Relaxed crystal structures

RhIr (I41/amd), relaxed in r2SCAN:
{"group": "I4_1/amd", "origin": 1, "cell": {"a": 3.819, "c": 7.641}, "sites": [["Ir", "4a", 0, 0, 0], ["Rh", "4b", 0, 0, 0.5]]}

IrB (Pnma), relaxed in r2SCAN:
{"group": "Pnma", "cell": {"a": 4.397, "b": 2.857, "c": 6.977}, "sites": [["Ir", "4c", 0.3455, 0.25, 0.133], ["B", "4c", 0.8722, 0.25, 0.05]]}

IrPt (P4/nmm), relaxed in r2SCAN:
{"group": "P4/nmm", "origin": 2, "cell": {"a": 2.741, "c": 15.692}, "sites": [["Ir", "2c", 0.25, 0.25, 0.062], ["Ir", "2c", 0.25, 0.25, 0.8194], ["Pt", "2c", 0.25, 0.25, 0.3052], ["Pt", "2c", 0.25, 0.25, 0.5649]]}

IrPt (P4/nmm), relaxed in revTPSS:
{"group": "P4/nmm", "origin": 2, "cell": {"a": 2.73, "c": 7.789}, "sites": [["Ir", "2c", 0.25, 0.25, 0.1159], ["Pt", "2c", 0.25, 0.25, 0.6322]]}

IrPt (Pmmn), relaxed in revTPSS:
{"group": "Pmmn", "origin": 2, "cell": {"a": 2.737, "b": 3.858, "c": 10.985}, "sites": [["Ir", "2a", 0.25, 0.25, 0.0602], ["Ir", "2a", 0.25, 0.25, 0.8194], ["Pt", "2a", 0.25, 0.25, 0.3063], ["Pt", "2a", 0.25, 0.25, 0.5654]]}

IrPt (C2/m), relaxed in revTPSS:
{"group": "C2/m", "cell": {"a": 8.638, "b": 3.861, "c": 11.68, "beta": 116.73}, "sites": [["Ir", "4i", 0.8731, 0, 0.0389], ["Ir", "4i", 0.624, 0, 0.1198], ["Ir", "4i", 0.3731, 0, 0.2004], ["Pt", "4i", 0.1249, 0, 0.2851], ["Pt", "4i", 0.8756, 0, 0.3702], ["Pt", "4i", 0.6244, 0, 0.4558]]}

IrPt (C2/m), relaxed in r2SCAN:
{"group": "C2/m", "cell": {"a": 8.68, "b": 3.88, "c": 11.757, "beta": 116.72}, "sites": [["Ir", "4i", 0.8727, 0, 0.0386], ["Ir", "4i", 0.6238, 0, 0.1194], ["Ir", "4i", 0.3727, 0, 0.1995], ["Pt", "4i", 0.1248, 0, 0.2844], ["Pt", "4i", 0.8756, 0, 0.3698], ["Pt", "4i", 0.6243, 0, 0.4554]]}

IrPt (P4/nmm), relaxed in r2SCAN:
{"group": "P4/nmm", "origin": 2, "cell": {"a": 2.738, "c": 23.577}, "sites": [["Ir", "2c", 0.25, 0.25, 0.0406], ["Ir", "2c", 0.25, 0.25, 0.8779], ["Ir", "2c", 0.25, 0.25, 0.2012], ["Pt", "2c", 0.25, 0.25, 0.7154], ["Pt", "2c", 0.25, 0.25, 0.3714], ["Pt", "2c", 0.25, 0.25, 0.5427]]}

IrPt (R-3m), relaxed in r2SCAN:
{"group": "R-3m", "cell": {"a": 2.743, "c": 54.282}, "sites": [["Ir", "6c", 0, 0, 0.0604], ["Ir", "6c", 0, 0, 0.3129], ["Pt", "6c", 0, 0, 0.1882], ["Pt", "6c", 0, 0, 0.4354]]}
